Relaxed surfaces of CBi2Mg6 (Fm-3m)

Miller indices refer to the conventional cell with roughly a = 9.2 Å. A slab's termination, or an adsorbate's site, needn't be the most stable one. Unless it was free, the lattice is the bulk crystal's, which may come from another functional.

A (111) slab (6 Bi, 3 C and 18 Mg atoms), relaxed in r2SCAN:
27
Lattice="6.3986 0 0 -3.1993 5.5413 0 0 0 27.521" pbc="T T F"
Bi 3.199 1.847 6.941
Mg 0 1.851 7.321
Mg -1.596 4.616 7.321
Mg 1.596 4.616 7.321
C 0 0 8.481
Mg 1.582 0.913 9.762
Mg 4.817 0.913 9.762
Mg 3.199 3.715 9.762
Bi 0 3.694 9.887
Bi 0 0 12.405
Mg -1.562 2.793 12.5
Mg 1.562 2.793 12.5
Mg 0 5.498 12.5
C 0 3.694 13.76
Mg 0 1.891 15.021
Mg -1.562 4.596 15.021
Mg 1.562 4.596 15.021
Bi 3.199 1.847 15.116
Bi 0 3.694 17.634
Mg 1.618 0.934 17.759
Mg 4.781 0.934 17.759
Mg 3.199 3.673 17.759
C 3.199 1.847 19.04
Mg -1.596 2.773 20.2
Mg 1.596 2.773 20.2
Mg 0 5.537 20.2
Bi 0 0 20.58

A (331) slab (10 Bi, 5 C and 30 Mg atoms), relaxed in r2SCAN:
45
Lattice="6.3986 0 0 3.1993 13.9453 0 0 0 25.7882" pbc="T T F"
Mg 1.692 1.293 7.655
Mg 4.707 1.293 7.655
Bi 3.199 3.866 7.807
Mg 6.399 3.689 8.52
C 6.399 1.514 8.898
Bi 6.399 13.074 9.046
Mg 1.551 6.255 9.234
Mg 4.847 6.255 9.234
Mg 3.199 13.309 9.44
Bi 6.399 8.889 10.078
Mg 3.199 8.836 10.289
Mg 1.61 1.824 10.466
Mg 4.788 1.824 10.466
C 3.199 6.657 10.585
Mg 3.199 4.502 11.141
Mg 4.857 11.391 11.328
Mg 7.94 11.391 11.328
Bi 6.399 4.352 11.543
Mg 1.632 6.998 12.149
Mg 4.766 6.998 12.149
Bi 6.399 0.069 12.439
Mg 6.399 13.891 12.494
C 6.399 11.743 12.894
Bi 3.199 9.472 13.349
Mg 6.399 9.596 13.294
Mg 1.567 2.544 13.64
Mg 4.832 2.544 13.64
Bi 3.199 5.19 14.245
Mg 4.857 12.095 14.461
Mg 7.94 12.095 14.461
Mg 6.399 5.04 14.647
C 6.399 2.885 15.203
Mg 4.809 7.718 15.322
Mg 7.988 7.718 15.322
Mg 6.399 0.706 15.499
Bi 3.199 0.653 15.71
Mg 3.199 10.177 16.348
Mg 1.648 3.287 16.554
Mg 4.75 3.287 16.554
Bi 6.399 10.413 16.742
C 3.199 8.028 16.89
Mg 3.199 5.853 17.268
Bi 6.399 5.676 17.982
Mg 4.891 8.248 18.133
Mg 7.906 8.248 18.133

A (110) slab (8 Bi, 4 C and 24 Mg atoms), relaxed in r2SCAN:
36
Lattice="6.3986 0 0 0 9.0489 0 0 0 27.165" pbc="T T F"
Mg 1.686 0 7.634
Mg 4.712 0 7.634
Bi 3.199 2.388 8.486
Bi 3.199 6.661 8.486
C 0 0 8.898
Mg 0 2.212 8.982
Mg 0 6.837 8.982
Mg 1.631 4.524 10.26
Mg 4.767 4.524 10.26
Mg 1.612 0 10.487
Mg 4.786 0 10.487
C 3.199 4.524 11.809
Mg 3.199 2.341 11.853
Mg 3.199 6.708 11.853
Bi 0 2.209 12.063
Bi 0 6.84 12.063
Mg 1.666 4.524 13.407
Mg 4.733 4.524 13.407
Mg 1.533 0 13.758
Mg 4.865 0 13.758
Bi 3.199 2.315 15.102
Bi 3.199 6.733 15.102
Mg 0 2.184 15.312
Mg 0 6.865 15.312
C 0 0 15.356
Mg 1.587 4.524 16.678
Mg 4.812 4.524 16.678
Mg 1.568 0 16.905
Mg 4.83 0 16.905
Mg 3.199 2.312 18.183
Mg 3.199 6.737 18.183
C 3.199 4.524 18.267
Bi 0 2.136 18.679
Bi 0 6.913 18.679
Mg 1.513 4.524 19.531
Mg 4.885 4.524 19.531

A (211) slab (12 Bi, 6 C and 36 Mg atoms), relaxed in r2SCAN with the first 27 atoms held:
54
Lattice="6.3986 0 0 0 15.6732 0 0 0 26.4396" pbc="T T F"
Bi 3.199 6.53 10.924
C 3.199 10.449 10.924
Mg 0 14.405 10.871
Bi 3.199 14.367 10.924
Mg 0 6.493 10.977
Mg 1.646 11.717 11.821
Mg 4.753 11.717 11.821
Mg 1.554 3.956 11.874
Mg 4.845 3.956 11.874
Mg 3.199 9.18 12.718
Bi 0 1.306 12.771
Mg 3.199 1.268 12.824
C 0 5.224 12.771
Bi 0 9.143 12.771
Mg 1.554 6.493 13.668
Mg 4.845 6.493 13.668
Mg 1.646 14.405 13.721
Mg 4.753 14.405 13.721
C 3.199 0 14.618
Bi 3.199 3.918 14.618
Mg 0 3.956 14.565
Bi 3.199 11.755 14.618
Mg 0 11.717 14.672
Mg 1.646 1.268 15.515
Mg 4.753 1.268 15.515
Mg 1.554 9.18 15.569
Mg 4.845 9.18 15.569
Bi 3.199 1.24 7.118
Mg 0 1.497 7.491
Mg 1.601 14.569 8.266
Mg 4.798 14.569 8.266
Bi 0 11.696 8.788
Bi 0 4.042 8.998
C 0 0.045 9.129
Mg 3.199 3.818 9.132
Mg 3.199 11.809 9.222
Mg 1.564 1.36 9.981
Mg 4.835 1.36 9.981
Mg 1.605 9.211 10.122
Mg 4.794 9.211 10.122
Mg 3.199 14.353 16.345
Bi 0 6.555 16.375
Mg 3.199 6.659 16.519
C 0 10.424 16.483
Bi 0 14.383 16.749
Mg 1.574 11.681 17.27
Mg 4.825 11.681 17.27
Mg 1.687 4.052 17.41
Mg 4.712 4.052 17.41
Mg 0 9.043 18.189
C 3.199 5.342 18.281
Bi 3.199 9.29 18.511
Mg 1.606 6.491 19.21
Mg 4.793 6.491 19.21
